Relaxed structures from a DFT study of an O vacancy holding one H in amorphous In-Ga-Zn oxide (In:Ga:Zn = 1:1:2)

They can include metastable forms and reference structures, such as a clean host or a free molecule. Learned potentials proposed many of the starting structures, and made any amorphous part.

A periodic cell (Ga18HIn18O89Zn36, charge +1), relaxed in r2SCAN:
162
Lattice="12.6079 0 0 0 12.6079 0 0 0 12.6079" pbc="T T T"
O 9.807 0.142 0.117
Zn 7.868 3.674 0.142
O 1.692 6.225 0.108
O 3.281 11.935 0.077
O 10.971 9.645 0.168
O 5.115 9.807 0.158
Zn 5.319 11.959 0.207
O 11.576 6.813 0.275
O 8.165 9.33 0.357
O 1.49 9.96 0.408
In 9.771 7.894 0.583
O 2.45 3.19 0.752
O 7.217 11.966 0.757
Zn 11.649 0.36 0.922
O 7.717 5.569 0.914
In 2.488 0.995 0.991
Ga 6.151 6.482 0.976
Ga 12.473 9.8 1.24
Zn 3.44 10.181 1.272
Ga 8.411 0.655 1.367
Ga 10.836 3.811 1.396
Zn 3.043 6.705 1.355
O 12.582 4.489 1.454
Ga 0.288 6.338 1.457
Zn 6.694 10.048 1.484
O 4.513 1.457 1.632
O 7.939 2.4 1.574
In 4.413 3.558 1.598
O 4.64 5.654 1.739
O 11.374 2.094 1.786
O 12.122 11.399 2.061
O 6.228 7.866 2.211
O 3.31 8.42 2.359
O 12.454 8.389 2.441
Zn 8.521 5.745 2.643
O 9.468 7.729 2.635
O 4.678 11.183 2.619
In 1.058 3.196 2.697
O 9.993 4.639 2.742
O 9.391 0.179 2.848
O 1.403 1.139 2.776
O 1.625 6.301 2.814
Ga 4.895 0.361 3.118
Ga 4.734 7.74 3.341
Zn 7.345 2.435 3.422
Zn 1.573 8.236 3.415
O 7.336 10.324 3.361
O 3.071 3.591 3.459
H 6.135 3.695 3.574
O 6.592 0.683 3.68
In 10.567 1.714 3.724
Ga 10.883 8.219 3.805
In 7.661 8.364 3.844
Ga 12.166 11.263 3.889
Zn 8.116 11.999 4.033
O 12.117 3.32 4.167
Zn 2.651 5.341 4.192
Zn 10.985 4.939 4.32
O 7.528 6.224 4.258
O 3.639 0.645 4.446
Zn 5.566 10.663 4.367
Ga 1.768 0.423 4.489
O 8.882 2.641 4.506
O 11.682 6.725 4.474
O 1.333 11.226 4.525
O 11.797 0.274 4.646
O 4.338 6.37 4.616
O 11.181 9.874 4.588
O 5.51 8.726 4.694
In 5.953 4.936 5.005
Zn 3.597 2.422 5.21
O 9.238 8.252 5.245
O 1.742 8.322 5.287
O 1.637 1.856 5.791
O 1.437 4.99 5.761
O 8.928 11.774 5.805
In 0.485 6.856 6
O 5.721 11.629 6.001
In 0.042 3.189 6.148
O 10.166 4.815 6.095
In 8.81 6.391 6.067
Zn 9.813 9.987 6.1
Zn 1.879 10.129 6.114
Zn 10.691 0 6.244
O 4.58 3.815 6.154
In 4.49 7.935 6.413
O 10.806 1.931 6.532
In 8.851 3.078 6.513
O 7.263 4.912 6.676
Zn 7.304 12.532 6.759
O 3.742 9.81 6.855
Zn 3.1 4.868 6.95
Ga 4.227 11.957 7.018
O 7.3 1.816 7.135
O 4.158 1.255 7.2
O 2.245 11.96 7.246
O 6.407 7.826 7.365
Zn 5.572 2.514 7.53
O 3.145 6.736 7.501
O 11.788 6.968 7.585
O 11.113 11.345 7.687
In 2.206 1.452 7.919
O 9.247 9.456 7.938
Zn 7.232 9.406 8.039
O 12.171 3.775 8.07
Zn 10.649 5.124 8.14
O 1.195 9.565 8.082
O 9.028 6.512 8.188
O 2.461 3.652 8.316
O 7.553 11.333 8.37
In 6.964 6.084 8.468
In 10.961 1.91 8.637
O 9.386 3.446 8.554
Zn 10.25 7.961 8.608
Zn 0.458 7.954 8.715
In 0.401 11.47 8.674
O 0.328 0.987 8.799
Ga 9.449 11.266 8.766
O 4.593 11.515 8.837
In 3.164 9.947 8.89
Zn 0.921 4.55 9.159
O 9.585 0.444 9.256
O 5.133 5.787 9.335
O 5.661 2.963 9.497
Zn 7.758 3.151 9.503
In 3.229 6.545 9.634
Zn 3.739 3.229 9.781
O 1.134 6.417 9.767
Zn 6.304 11.515 9.787
O 11.598 8.363 10.007
O 6.465 9.427 10.144
O 2.232 11.363 10.141
O 2.696 1.629 10.157
O 10.98 5.337 10.169
Zn 3.736 0.026 10.338
O 7.432 5.038 10.339
O 3.677 8.479 10.281
O 9.445 10.47 10.544
Zn 0.72 1.596 10.735
O 12.378 11.158 10.718
O 11.263 2.07 10.761
Zn 9.154 5.624 10.949
O 3.444 4.8 10.992
Ga 5.582 5.076 11.007
Zn 12.139 6.74 11.04
Zn 8.096 8.956 10.97
Ga 11.158 9.865 10.95
O 5.56 0.174 11.062
Zn 9.491 1.091 11.067
O 0.648 3.768 11.059
Ga 11.356 3.831 11.15
O 9.217 7.473 11.236
Zn 6.055 2 11.263
O 7.984 2.308 11.261
Ga 5.204 8.679 11.315
Ga 1.41 11.352 11.782
O 5.559 6.887 11.884
Ga 1.976 4.496 12.117
O 0.772 0.472 12.401
O 5.684 3.718 12.352
O 10.016 4.147 12.399
Zn 9.003 11.012 12.562

A periodic cell (Ga18HIn18O89Zn36, charge +1), relaxed in HSE06:
162
Lattice="12.6079 0 0 0 12.6079 0 0 0 12.6079" pbc="T T T"
O 9.802 0.163 0.118
O 1.738 6.156 0.091
O 3.288 11.942 0.097
Zn 7.809 3.65 0.161
O 11.001 9.668 0.162
O 5.123 9.805 0.165
Zn 5.321 11.952 0.184
O 11.64 6.853 0.295
O 8.207 9.35 0.386
O 1.492 9.989 0.431
In 9.831 7.935 0.625
O 2.472 3.154 0.712
O 7.214 11.969 0.757
Zn 11.654 0.373 0.917
O 7.675 5.525 0.934
In 2.495 0.989 0.999
Ga 6.131 6.46 0.995
Ga 12.478 9.85 1.259
Zn 3.452 10.188 1.293
Ga 8.407 0.652 1.368
Ga 10.822 3.787 1.392
O 12.597 4.403 1.402
Ga 0.328 6.221 1.391
Zn 3.042 6.71 1.357
Zn 6.717 10.056 1.48
O 7.936 2.389 1.59
In 4.393 3.548 1.576
O 4.503 1.47 1.665
O 4.618 5.622 1.728
O 11.344 2.082 1.811
O 12.109 11.439 2.079
O 6.21 7.836 2.228
O 3.304 8.405 2.373
O 12.413 8.52 2.518
Zn 8.516 5.741 2.637
O 9.465 7.752 2.645
In 1.03 3.159 2.704
O 10.044 4.717 2.697
O 4.651 11.19 2.652
O 1.41 1.127 2.775
O 1.572 6.317 2.788
O 9.367 0.18 2.856
Ga 4.888 0.362 3.134
Zn 7.36 2.398 3.448
O 3.015 3.605 3.428
Ga 4.723 7.736 3.36
Zn 1.537 8.246 3.405
O 7.313 10.298 3.369
H 6.124 3.695 3.596
O 6.583 0.665 3.698
In 10.559 1.69 3.733
In 7.651 8.346 3.838
Ga 10.892 8.251 3.799
Ga 12.145 11.261 3.903
Zn 8.107 11.969 4.026
O 12.111 3.32 4.171
Zn 2.624 5.359 4.167
Zn 10.969 4.936 4.322
O 7.524 6.213 4.253
Zn 5.549 10.644 4.379
Ga 1.772 0.412 4.494
O 3.629 0.666 4.451
O 8.919 2.69 4.484
O 11.633 6.742 4.492
O 1.309 11.232 4.544
O 4.33 6.355 4.606
O 11.135 9.899 4.614
O 11.774 0.271 4.655
O 5.503 8.706 4.713
In 5.944 4.937 5.001
Zn 3.555 2.462 5.155
O 9.18 8.25 5.261
O 1.696 8.312 5.283
O 1.423 5.006 5.747
O 1.622 1.855 5.786
O 8.917 11.777 5.805
In 0.449 6.851 5.977
O 5.696 11.619 6.01
In 0.034 3.182 6.144
O 4.564 3.809 6.123
O 10.142 4.819 6.093
In 8.792 6.385 6.06
Zn 9.758 9.982 6.091
Zn 1.87 10.108 6.124
Zn 10.685 12.596 6.259
In 4.517 7.94 6.443
O 10.805 1.927 6.542
In 8.866 3.067 6.5
O 7.238 4.938 6.674
Zn 7.291 12.52 6.754
Zn 3.092 4.874 6.928
O 3.724 9.786 6.871
O 7.299 1.82 7.041
Ga 4.219 11.956 7.036
O 4.16 1.238 7.246
O 2.248 11.961 7.254
O 6.407 7.837 7.397
Zn 5.582 2.504 7.483
O 3.192 6.728 7.503
O 11.81 6.974 7.587
O 11.124 11.376 7.727
In 2.208 1.456 7.904
O 9.263 9.472 7.948
O 12.167 3.778 8.051
Zn 10.627 5.112 8.143
Zn 7.258 9.404 8.065
O 1.195 9.579 8.105
O 9.027 6.52 8.173
O 2.455 3.652 8.287
O 7.565 11.339 8.38
O 9.384 3.434 8.536
In 6.974 6.091 8.468
In 10.966 1.905 8.635
Zn 10.276 7.964 8.556
Zn 0.466 7.957 8.724
In 0.414 11.482 8.682
O 0.34 0.994 8.79
Ga 9.459 11.279 8.779
O 4.596 11.479 8.84
In 3.156 9.942 8.899
Zn 0.922 4.559 9.135
O 9.584 0.458 9.264
O 5.16 5.811 9.35
O 5.688 2.968 9.454
Zn 7.771 3.195 9.518
In 3.25 6.547 9.622
Zn 3.762 3.232 9.723
O 1.162 6.422 9.759
Zn 6.302 11.485 9.79
O 11.591 8.366 10.004
O 2.714 1.636 10.126
O 10.987 5.336 10.173
O 6.499 9.408 10.18
O 2.249 11.359 10.152
Zn 3.745 0.032 10.301
O 7.446 5.064 10.345
O 3.698 8.475 10.272
O 9.464 10.471 10.552
Zn 0.742 1.598 10.721
O 11.272 2.078 10.744
O 12.405 11.149 10.714
O 3.465 4.789 10.947
Ga 11.178 9.87 10.944
O 5.562 0.17 11.048
O 0.663 3.76 11.03
Ga 5.594 5.091 11.009
Zn 9.167 5.615 11.018
Zn 12.128 6.749 11.027
Zn 8.133 8.945 11.016
Zn 9.496 1.12 11.068
Ga 11.378 3.832 11.139
Zn 6.057 2 11.209
O 7.98 2.323 11.262
O 9.238 7.456 11.325
Ga 5.213 8.673 11.323
Ga 1.428 11.359 11.787
O 5.553 6.886 11.906
Ga 2.019 4.448 12.068
O 5.666 3.712 12.328
O 0.788 0.478 12.396
O 10.041 4.14 12.387
Zn 9.027 11.026 12.556

A periodic cell (Ga18HIn18O89Zn36, net moment 1 μB), relaxed in r2SCAN:
162
Lattice="12.6079 0 0 0 12.6079 0 0 0 12.6079" pbc="T T T"
O 9.847 0.08 0.148
Zn 7.873 3.583 0.145
O 1.637 6.235 0.096
O 5.082 9.812 0.142
Zn 9.105 10.903 0.065
O 3.271 11.971 0.102
O 10.9 9.597 0.193
Zn 5.33 11.897 0.182
O 11.501 6.787 0.262
O 8.108 9.256 0.303
O 1.465 9.981 0.402
In 9.583 7.684 0.567
O 7.24 11.912 0.741
O 7.936 5.94 0.766
Zn 11.679 0.38 0.949
O 2.502 3.252 0.867
In 2.536 1.072 1.016
Ga 6.204 6.518 0.967
Ga 12.43 9.79 1.216
Zn 3.012 6.691 1.345
Zn 3.407 10.182 1.278
Ga 8.419 0.591 1.39
Ga 10.766 3.843 1.412
O 12.52 4.503 1.443
Ga 0.228 6.358 1.458
Zn 6.684 10.008 1.479
O 8.049 2.354 1.609
O 4.526 1.493 1.706
O 4.642 5.711 1.714
O 11.343 2.126 1.799
In 4.493 3.596 2.033
O 12.119 11.386 2.065
O 6.204 7.894 2.205
O 3.28 8.427 2.348
O 12.485 8.372 2.405
H 6.689 4.288 2.467
O 9.918 4.855 2.632
Zn 8.072 5.099 2.649
O 9.509 8.011 2.601
O 4.687 11.132 2.582
In 0.956 3.185 2.694
O 1.381 1.136 2.775
O 1.592 6.298 2.795
O 9.439 0.108 2.851
Ga 4.92 0.298 3.108
Ga 4.71 7.733 3.32
Zn 1.579 8.229 3.417
O 7.338 10.246 3.351
Zn 7.214 2.382 3.457
O 6.664 0.529 3.567
O 2.867 3.598 3.589
In 10.502 1.705 3.727
Ga 10.919 8.266 3.728
In 7.729 8.267 3.761
Ga 12.162 11.271 3.897
Zn 8.175 11.871 3.998
O 5.449 3.212 4.128
O 11.999 3.356 4.153
Zn 2.522 5.378 4.244
Zn 10.834 4.966 4.277
O 7.493 6.17 4.303
Zn 5.598 10.604 4.328
O 3.638 0.543 4.442
O 8.835 2.736 4.448
O 11.61 6.73 4.425
Ga 1.76 0.458 4.502
O 11.77 0.286 4.637
O 4.231 6.394 4.609
O 11.25 9.848 4.636
O 1.317 11.257 4.556
O 5.492 8.691 4.693
Zn 3.836 2.391 5.076
In 5.855 5.007 5.093
O 9.189 8.244 5.286
O 1.651 8.325 5.295
O 1.58 1.884 5.78
O 1.297 5.055 5.808
O 8.987 11.67 5.779
O 5.717 11.642 5.934
In 0.319 6.918 5.994
In 12.582 3.211 6.118
O 10.14 4.819 6.104
In 8.77 6.395 6.087
Zn 1.853 10.128 6.101
Zn 9.864 9.89 6.156
Zn 10.7 12.583 6.247
In 4.502 7.964 6.417
O 10.763 1.921 6.525
In 8.825 3.076 6.491
O 7.19 4.819 6.727
Zn 7.369 12.384 6.68
O 3.731 9.847 6.818
Zn 2.95 5.007 6.923
Ga 4.207 12.048 6.872
O 4.188 1.485 6.966
O 7.394 1.659 7.046
O 2.315 12.066 7.207
O 6.397 7.8 7.405
O 3.164 6.814 7.544
O 11.732 6.985 7.648
O 11.132 11.329 7.694
In 2.211 1.536 7.845
Zn 5.767 2.115 7.793
O 9.288 9.402 8.017
O 12.172 3.764 8.081
Zn 7.284 9.353 8.06
O 1.212 9.634 8.078
Zn 10.642 5.132 8.155
O 8.989 6.468 8.195
O 2.507 3.73 8.272
O 7.582 11.298 8.357
O 9.372 3.435 8.54
In 6.936 6.036 8.488
In 10.956 1.913 8.636
Zn 0.451 8 8.692
In 0.394 11.498 8.72
O 4.61 11.69 8.725
O 0.344 1.005 8.784
In 3.208 10.042 8.846
Ga 9.48 11.238 8.783
Zn 10.141 7.881 8.898
Zn 0.916 4.565 9.169
O 9.618 0.421 9.263
O 5.113 5.707 9.368
O 5.694 2.862 9.544
Zn 7.835 3.187 9.617
Zn 3.785 3.32 9.742
O 1.151 6.436 9.744
In 3.244 6.573 9.667
Zn 6.298 11.547 9.737
O 2.721 1.697 10.054
O 11.69 8.388 10.06
O 6.442 9.477 10.121
O 2.265 11.409 10.145
O 10.993 5.337 10.194
O 3.695 8.536 10.226
Zn 3.746 0.101 10.3
O 7.441 5.038 10.364
O 9.484 10.49 10.564
Zn 0.746 1.625 10.717
O 11.275 2.072 10.761
O 12.4 11.18 10.765
Zn 8.098 9.027 10.936
O 3.458 4.808 11.038
Zn 9.151 5.634 11.019
O 9.262 7.531 11.028
Ga 11.186 9.866 11.001
O 5.551 0.168 11.063
Zn 9.539 1.005 11.092
O 0.678 3.772 11.081
Ga 5.594 5.105 11.082
Zn 12.201 6.741 11.067
Ga 11.371 3.83 11.171
O 8.008 2.207 11.273
Ga 5.202 8.706 11.297
Zn 6.058 1.995 11.357
Ga 1.452 11.404 11.811
O 5.543 6.92 11.878
Ga 2.01 4.484 12.181
O 0.809 0.537 12.405
O 5.824 3.76 12.381
O 9.969 4.116 12.377

A periodic cell (Ga18HIn18O89Zn36, net moment 1 μB), relaxed in HSE06:
162
Lattice="12.6079 0 0 0 12.6079 0 0 0 12.6079" pbc="T T T"
O 9.853 0.13 0.122
O 1.737 6.13 0.088
O 5.123 9.821 0.148
O 3.306 11.991 0.094
Zn 7.724 3.609 0.198
O 10.988 9.662 0.166
Zn 5.346 11.921 0.158
O 11.646 6.888 0.283
O 8.183 9.324 0.342
O 1.511 10.023 0.418
In 9.781 7.874 0.62
O 7.245 11.956 0.733
O 2.506 3.194 0.841
O 7.768 5.614 0.796
Zn 11.683 0.399 0.933
In 2.544 1.052 1.022
Ga 6.148 6.402 0.992
Ga 12.484 9.876 1.229
Zn 3.451 10.187 1.284
Ga 8.443 0.617 1.378
Ga 10.718 3.805 1.417
O 12.502 4.419 1.407
Ga 0.316 6.207 1.366
Zn 3.036 6.681 1.359
Zn 6.723 10.04 1.469
O 8.13 2.376 1.609
O 4.5 1.487 1.766
O 11.344 2.113 1.839
O 4.608 5.617 1.755
In 4.39 3.55 2.142
O 12.121 11.452 2.073
O 6.205 7.799 2.209
O 3.307 8.403 2.344
O 12.476 8.578 2.51
H 6.665 4.085 2.639
O 9.917 4.839 2.64
O 9.531 7.987 2.624
O 4.676 11.132 2.616
In 0.877 3.104 2.685
Zn 8.056 5.004 2.714
O 9.427 0.101 2.842
O 1.391 1.097 2.773
O 1.536 6.342 2.773
Ga 4.902 0.29 3.151
Ga 4.715 7.7 3.336
O 7.324 10.213 3.349
Zn 7.187 2.401 3.448
Zn 1.582 8.267 3.394
O 6.644 0.553 3.578
O 2.746 3.592 3.573
In 10.469 1.692 3.74
In 7.717 8.225 3.726
Ga 10.968 8.314 3.711
Ga 12.122 11.28 3.899
Zn 8.14 11.875 3.967
O 5.323 3.205 4.231
O 11.984 3.352 4.175
Zn 2.473 5.381 4.209
Zn 10.846 4.984 4.274
O 7.444 6.131 4.296
Zn 5.588 10.567 4.341
Ga 1.742 0.432 4.507
O 3.609 0.512 4.472
O 8.822 2.72 4.454
O 11.569 6.769 4.454
O 11.744 0.296 4.64
O 4.197 6.375 4.605
O 11.16 9.894 4.646
O 1.265 11.25 4.581
O 5.481 8.659 4.703
Zn 3.758 2.357 5.132
In 5.809 4.996 5.132
O 9.064 8.233 5.309
O 1.645 8.326 5.282
O 1.579 1.875 5.783
O 1.291 5.071 5.802
O 8.96 11.711 5.757
O 5.699 11.635 5.931
In 0.328 6.924 5.96
In 12.589 3.208 6.122
O 10.11 4.824 6.092
In 8.726 6.365 6.061
Zn 9.735 9.91 6.075
Zn 1.846 10.115 6.11
Zn 10.695 12.578 6.255
In 4.506 7.97 6.437
O 10.771 1.921 6.54
In 8.843 3.061 6.485
O 7.171 4.851 6.743
Zn 7.347 12.39 6.679
O 3.721 9.84 6.826
Zn 2.954 5.039 6.915
Ga 4.199 12.029 6.887
O 4.179 1.449 7.002
O 7.398 1.67 7.004
O 2.307 12.064 7.227
O 6.378 7.83 7.434
O 3.163 6.841 7.559
O 11.794 7.012 7.626
Zn 5.776 2.145 7.732
O 11.149 11.4 7.746
In 2.21 1.533 7.849
O 9.298 9.463 7.967
O 12.167 3.777 8.062
Zn 7.304 9.364 8.065
O 1.224 9.647 8.097
O 2.498 3.731 8.233
Zn 10.595 5.104 8.17
O 9.006 6.513 8.163
O 7.591 11.309 8.361
O 9.373 3.428 8.523
In 6.959 6.08 8.491
In 10.963 1.908 8.635
Zn 10.265 7.937 8.617
Zn 0.502 8.002 8.713
In 0.424 11.519 8.709
O 4.622 11.639 8.725
O 0.358 1.02 8.783
Ga 9.488 11.275 8.785
In 3.213 10.027 8.855
Zn 0.921 4.581 9.147
O 9.602 0.451 9.282
O 5.14 5.768 9.365
O 5.722 2.9 9.475
Zn 7.842 3.25 9.622
Zn 3.808 3.321 9.672
In 3.26 6.585 9.671
Zn 6.306 11.502 9.742
O 1.172 6.449 9.753
O 2.754 1.696 10.018
O 11.64 8.4 10.002
O 2.296 11.406 10.143
O 11.002 5.335 10.185
O 3.727 8.54 10.236
O 6.505 9.429 10.166
Zn 3.77 0.099 10.268
O 7.46 5.098 10.348
O 9.496 10.476 10.55
Zn 0.771 1.63 10.704
O 11.293 2.093 10.74
O 12.446 11.167 10.739
O 5.574 0.167 11.031
O 0.715 3.756 11.049
O 3.474 4.794 10.958
Ga 5.607 5.108 11.049
Zn 12.125 6.766 11.014
Zn 8.156 8.958 10.984
Ga 11.21 9.884 10.96
Zn 9.531 1.105 11.092
Ga 11.423 3.843 11.16
Zn 9.15 5.599 11.169
Zn 6.056 2.005 11.274
O 7.999 2.281 11.284
O 9.29 7.472 11.258
Ga 5.23 8.686 11.318
Ga 1.486 11.415 11.797
O 5.516 6.898 11.917
Ga 2.091 4.406 12.128
O 5.738 3.723 12.29
O 0.831 0.534 12.39
O 10.047 4.133 12.362
Zn 9.077 10.987 12.584

A periodic cell (Ga18HIn18O89Zn36, charge -1), relaxed in r2SCAN:
162
Lattice="12.6079 0 0 0 12.6079 0 0 0 12.6079" pbc="T T T"
O 1.742 6.079 0.047
O 9.909 0.174 0.124
O 5.18 9.855 0.108
O 3.356 11.998 0.064
O 10.997 9.754 0.152
Zn 5.413 11.985 0.213
Zn 7.579 3.573 0.277
O 11.728 7.049 0.275
O 8.191 9.39 0.307
O 1.519 10.049 0.378
In 9.841 7.973 0.633
O 7.751 5.559 0.688
O 2.498 3.185 0.845
O 7.315 12.115 0.776
Zn 11.733 0.432 0.943
In 2.591 1.066 1.003
Ga 6.169 6.365 0.986
Ga 12.503 9.91 1.219
Zn 3.467 10.192 1.211
Ga 0.3 6.138 1.3
Zn 3.029 6.652 1.317
Ga 8.552 0.768 1.409
Ga 10.474 3.673 1.406
O 12.36 4.406 1.359
O 8.679 2.594 1.492
Zn 6.708 9.984 1.467
O 4.609 5.619 1.712
O 4.559 1.453 1.764
O 11.421 2.103 1.892
O 6.221 7.81 2.147
O 12.128 11.487 2.07
In 4.56 3.535 2.223
O 3.295 8.423 2.234
H 6.541 3.91 2.363
In 0.853 3.116 2.579
O 9.566 7.995 2.635
O 12.485 8.685 2.56
O 4.732 11.084 2.567
O 9.831 4.832 2.669
O 1.51 6.329 2.718
O 1.42 1.102 2.753
O 9.445 0.209 2.913
Ga 4.89 0.237 3.143
Zn 8.015 4.394 3.099
Ga 4.697 7.732 3.259
Zn 1.597 8.249 3.344
O 7.389 10.13 3.312
O 2.79 3.575 3.536
O 6.655 0.415 3.592
In 7.701 8.073 3.701
Ga 10.994 8.334 3.74
In 10.491 1.785 3.83
Ga 12.128 11.287 3.892
Zn 8.224 11.756 3.887
O 11.998 3.407 4.161
Zn 10.902 5.09 4.197
Zn 2.481 5.373 4.155
Zn 5.673 10.551 4.321
O 8.685 2.864 4.417
O 5.348 3.145 4.406
O 7.336 5.962 4.351
Ga 1.728 0.438 4.481
O 3.616 0.486 4.477
O 4.079 6.487 4.491
O 11.675 6.817 4.475
Zn 6.927 1.989 4.577
O 5.519 8.649 4.646
O 1.279 11.247 4.555
O 11.796 0.317 4.651
O 11.134 9.932 4.668
Zn 3.652 2.381 5.122
O 1.733 8.361 5.23
O 9.06 8.191 5.286
In 5.57 4.979 5.478
O 8.968 11.701 5.727
O 1.624 1.901 5.758
O 1.387 5.067 5.8
O 5.708 11.616 5.913
In 8.692 6.315 6.043
In 0.471 6.939 5.998
In 0.063 3.309 6.084
O 10.19 4.86 6.066
Zn 9.702 9.882 6.056
Zn 1.86 10.136 6.076
Zn 10.707 12.571 6.235
In 4.432 7.945 6.339
O 10.704 1.934 6.462
In 8.881 3.168 6.519
O 7.288 1.692 6.592
Zn 7.354 12.325 6.648
O 3.736 9.87 6.776
O 7.274 4.77 6.856
Zn 3.196 4.995 6.871
Ga 4.193 12.02 6.864
O 4.203 1.419 7.003
O 2.286 12.081 7.22
O 6.347 7.838 7.394
O 3.044 6.887 7.519
O 11.826 7.041 7.605
Zn 5.819 2.153 7.679
O 11.154 11.438 7.748
In 2.234 1.572 7.855
O 9.287 9.489 7.947
O 12.183 3.758 8.02
Zn 7.289 9.358 8.03
O 9.037 6.55 8.148
O 1.235 9.649 8.054
O 2.495 3.779 8.232
Zn 10.647 5.171 8.165
O 7.588 11.333 8.335
O 9.395 3.439 8.548
In 6.988 6.125 8.514
In 10.993 1.931 8.604
Zn 10.29 7.968 8.579
Zn 0.527 8.017 8.717
In 0.465 11.542 8.668
O 4.638 11.628 8.709
O 0.374 1.05 8.782
In 3.235 10.005 8.825
Ga 9.49 11.311 8.77
Zn 0.88 4.647 9.137
O 9.567 0.504 9.251
O 5.131 5.772 9.316
O 5.773 2.877 9.405
Zn 3.844 3.328 9.614
In 3.255 6.596 9.619
Zn 7.909 3.343 9.704
Zn 6.313 11.472 9.738
O 1.187 6.5 9.772
O 2.804 1.696 10.02
O 11.63 8.471 9.97
O 11.239 5.351 10.063
O 6.55 9.412 10.126
O 2.311 11.4 10.119
O 3.753 8.549 10.231
Zn 3.793 0.08 10.275
O 7.42 5.139 10.377
O 9.48 10.523 10.535
Zn 0.78 1.666 10.701
O 11.287 2.14 10.734
O 12.442 11.241 10.706
O 3.52 4.783 10.934
Ga 11.21 9.955 10.942
O 5.608 0.131 11.025
O 0.768 3.722 11.016
Ga 5.555 5.117 11.038
Zn 12.074 6.822 11.001
Zn 8.204 8.952 10.955
Zn 9.556 1.15 11.088
Ga 11.459 3.91 11.15
Zn 6.057 1.976 11.197
O 7.99 2.284 11.31
O 9.333 7.463 11.275
Ga 5.265 8.685 11.299
Zn 8.876 5.651 11.583
Ga 1.482 11.443 11.763
O 5.516 6.902 11.906
Ga 2.139 4.367 12.096
O 5.696 3.661 12.234
O 10.098 4.271 12.309
O 0.857 0.557 12.375
Zn 9.017 11.089 12.57

A periodic cell (Ga18HIn18O89Zn36, charge -1), relaxed in HSE06:
162
Lattice="12.6079 0 0 0 12.6079 0 0 0 12.6079" pbc="T T T"
O 9.915 0.183 0.112
O 1.755 6.058 0.058
O 11.031 9.759 0.14
O 5.196 9.857 0.112
O 3.361 12.016 0.082
Zn 5.412 11.985 0.188
Zn 7.527 3.542 0.292
O 11.749 7.051 0.283
O 8.228 9.405 0.324
O 1.533 10.069 0.387
In 9.883 8 0.644
O 7.712 5.52 0.706
O 2.483 3.174 0.842
O 7.316 12.115 0.772
Zn 11.739 0.438 0.946
In 2.588 1.073 1.01
Ga 6.145 6.344 1.004
Ga 12.522 9.93 1.219
Zn 3.485 10.196 1.221
Ga 0.311 6.119 1.292
Zn 3.029 6.646 1.337
Ga 8.562 0.765 1.391
Ga 10.461 3.671 1.398
O 12.357 4.401 1.387
O 8.677 2.585 1.471
Zn 6.738 10.012 1.462
O 4.593 5.582 1.709
O 4.54 1.467 1.785
O 11.405 2.107 1.895
O 12.129 11.493 2.076
O 6.213 7.778 2.17
O 3.303 8.419 2.246
In 4.543 3.526 2.263
H 6.523 3.873 2.353
In 0.843 3.113 2.586
O 9.569 8.002 2.633
O 12.491 8.708 2.556
O 4.722 11.09 2.585
O 9.822 4.821 2.661
O 1.5 6.337 2.72
O 1.415 1.11 2.752
O 9.431 0.211 2.901
Ga 4.881 0.24 3.144
Zn 8.01 4.402 3.108
Ga 4.697 7.743 3.284
Zn 1.599 8.251 3.342
O 7.383 10.118 3.315
O 2.771 3.579 3.54
O 6.636 0.403 3.614
In 7.703 8.066 3.69
Ga 11.008 8.342 3.715
In 10.48 1.779 3.815
Ga 12.115 11.293 3.897
Zn 8.217 11.758 3.88
O 11.996 3.393 4.169
Zn 10.891 5.073 4.19
Zn 2.48 5.381 4.155
Zn 5.67 10.551 4.328
O 8.694 2.852 4.416
O 5.345 3.151 4.41
O 7.326 5.954 4.355
Ga 1.73 0.441 4.477
O 3.605 0.494 4.468
O 4.076 6.495 4.498
O 11.641 6.816 4.459
O 11.754 0.315 4.643
Zn 6.928 1.987 4.576
O 1.255 11.266 4.578
O 5.515 8.651 4.666
O 11.115 9.931 4.651
Zn 3.65 2.374 5.127
O 1.666 8.369 5.23
O 9.005 8.181 5.298
In 5.567 4.979 5.482
O 8.952 11.694 5.724
O 1.611 1.892 5.763
O 1.373 5.081 5.795
O 5.692 11.615 5.925
In 8.674 6.307 6.043
In 0.432 6.93 5.965
Zn 9.675 9.873 6.032
In 0.074 3.308 6.078
O 10.165 4.863 6.054
Zn 1.853 10.125 6.087
Zn 10.688 12.57 6.239
In 4.467 7.951 6.369
O 10.694 1.928 6.475
In 8.888 3.159 6.512
O 7.293 1.695 6.588
Zn 7.345 12.321 6.654
O 3.725 9.853 6.792
O 7.273 4.77 6.857
Zn 3.182 5.019 6.883
Ga 4.189 12.018 6.882
O 4.193 1.417 7.005
O 2.293 12.086 7.237
O 6.359 7.833 7.416
O 3.082 6.903 7.532
Zn 5.809 2.185 7.642
O 11.844 7.052 7.591
O 11.166 11.447 7.755
In 2.231 1.575 7.853
O 9.302 9.495 7.939
O 12.182 3.753 7.996
Zn 7.316 9.349 8.047
O 9.034 6.548 8.139
O 1.236 9.664 8.075
O 2.481 3.778 8.221
Zn 10.626 5.152 8.163
O 7.602 11.33 8.343
O 9.396 3.434 8.535
In 6.989 6.114 8.509
Zn 10.307 7.967 8.536
In 11 1.931 8.596
Zn 0.532 8.019 8.718
In 0.47 11.551 8.67
O 4.64 11.605 8.71
O 0.38 1.05 8.779
In 3.227 10.003 8.831
Ga 9.504 11.312 8.767
Zn 0.861 4.66 9.139
O 9.588 0.503 9.246
O 5.142 5.792 9.329
O 5.773 2.896 9.373
Zn 3.839 3.341 9.6
In 3.269 6.607 9.622
Zn 7.916 3.362 9.705
Zn 6.313 11.447 9.735
O 1.215 6.514 9.767
O 2.814 1.697 9.997
O 11.303 5.34 10.036
O 11.623 8.465 9.964
O 6.573 9.395 10.149
O 2.329 11.397 10.128
Zn 3.8 0.083 10.25
O 3.773 8.554 10.228
O 7.425 5.154 10.373
O 9.502 10.52 10.531
Zn 0.789 1.671 10.695
O 11.291 2.153 10.713
O 12.469 11.227 10.697
O 3.519 4.79 10.922
Ga 11.23 9.955 10.93
O 5.612 0.129 11.007
O 0.775 3.717 11.023
Ga 5.562 5.121 11.034
Zn 12.065 6.83 10.999
Zn 8.232 8.95 10.982
Zn 9.564 1.167 11.074
Zn 6.066 1.977 11.142
Ga 11.47 3.912 11.142
O 7.992 2.287 11.296
O 9.339 7.448 11.328
Ga 5.275 8.68 11.307
Zn 8.841 5.649 11.637
Ga 1.501 11.45 11.765
O 5.517 6.899 11.921
Ga 2.153 4.358 12.091
O 5.683 3.65 12.191
O 10.123 4.285 12.303
O 0.867 0.556 12.371
Zn 9.04 11.097 12.556
